Relaxed surfaces of Lu4Hf3O12 (P-1)

Miller indices refer to the conventional cell with roughly a = 6.2 Å, b = 6.3 Å, c = 12.5 Å, alpha = 99.3°, beta = 99.3°, gamma = 99.4°. A slab's termination, or an adsorbate's site, needn't be the most stable one. Unless it was free, the lattice is the bulk crystal's, which may come from another functional.

A (102) slab (18 Hf, 24 Lu and 72 O atoms), relaxed in r2SCAN:
114
Lattice="6.3423 0 0 -0.0044 19.1238 0 0 0 28.0165" pbc="T T F"
O 1.836 17.906 7.682
O 1.612 8.309 7.768
Lu 1.672 0.633 8.542
Lu 1.574 10.336 8.531
O 5.927 1.253 8.631
O 5.872 11.046 8.693
O 5.175 7.806 9.132
Lu 1.019 16.713 9.088
O 1.859 2.709 9.234
Hf 0.824 7.34 9.211
O 1.726 12.391 9.213
O 5.174 17.152 9.191
Lu 6.204 3.203 9.785
O 0.082 5.483 9.817
O 3.186 10.211 9.981
Hf 6.264 12.863 9.955
Hf 5.229 19.103 10.04
O 3.286 0.671 10.109
Hf 5.121 9.685 10.053
O 4.261 13.78 10.126
O 0.122 14.965 10.081
O 4.138 4.014 10.168
O 0.811 9.122 10.239
O 0.89 18.532 10.233
Lu 4.344 6.144 10.357
Hf 4.498 15.789 10.556
O 2.269 6.827 10.67
O 2.483 16.198 10.782
Hf 2.945 2.595 10.935
Lu 3.068 12.215 11.01
O 5.434 11.43 11.204
O 5.588 1.657 11.273
O 1.16 3.558 11.615
O 1.121 13.129 11.642
O 4.554 17.872 11.633
O 4.58 8.569 11.73
Lu 2.389 8.852 11.817
Lu 2.411 18.327 11.824
Lu 0.881 5.637 12.105
O 5.053 5.95 12.339
Lu 1.001 15.173 12.263
O 1.95 1.233 12.447
O 5.116 15.432 12.469
O 2.097 10.821 12.559
O 3.835 3.086 12.861
Hf 0.219 2.191 13.028
O 0.818 7.727 12.959
Lu 0.192 11.811 13.12
O 3.97 12.578 13.142
O 0.965 17.206 13.079
Hf 5.278 8.177 13.687
Lu 5.28 17.689 13.704
O 2.284 5.495 13.761
Hf 4.228 4.81 13.872
O 5.431 0.801 13.996
O 6.172 4.013 14.036
O 3.22 8.91 13.976
O 5.372 10.27 14.041
O 2.42 15.166 13.98
O 3.161 18.379 14.02
Hf 4.364 14.37 14.144
Lu 3.312 1.49 14.312
Hf 3.314 11.003 14.329
O 6.308 13.685 14.255
O 1.285 1.973 14.937
O 4.622 6.602 14.874
Lu 2.057 7.369 14.896
Hf 2.031 16.988 14.988
O 1.431 11.453 15.058
O 4.757 16.094 15.155
O 3.476 3.748 15.547
O 0.153 8.359 15.458
O 0.299 17.946 15.569
O 3.539 13.229 15.678
Lu 1.248 4.006 15.754
Lu 1.369 13.542 15.912
Lu 6.181 0.853 16.193
Lu 6.203 10.328 16.199
O 4.012 10.611 16.287
O 4.038 1.308 16.383
O 1.129 6.051 16.374
O 1.089 15.622 16.402
O 3.004 17.522 16.744
O 3.159 7.75 16.813
Lu 5.525 6.965 17.007
Hf 5.647 16.584 17.081
O 6.109 2.981 17.234
O 6.323 12.352 17.346
Hf 4.094 3.391 17.46
Lu 4.248 13.036 17.659
O 1.359 0.647 17.783
O 1.439 10.058 17.778
O 4.454 15.165 17.848
O 2.127 4.215 17.935
O 4.331 5.4 17.89
O 5.306 18.509 17.907
Hf 3.363 0.076 17.976
O 5.406 8.969 18.036
Hf 3.471 9.495 17.964
Hf 2.328 6.317 18.061
O 2.168 13.697 18.2
Lu 2.388 15.977 18.231
O 3.418 2.028 18.826
O 0.523 6.789 18.803
Hf 1.426 11.84 18.806
O 0.391 16.471 18.783
Lu 1.231 2.467 18.929
O 3.417 11.374 18.884
O 2.72 8.133 19.323
O 2.665 17.926 19.385
Lu 0.676 8.844 19.485
Lu 0.578 18.546 19.475
O 0.638 10.871 20.248
O 0.414 1.274 20.335
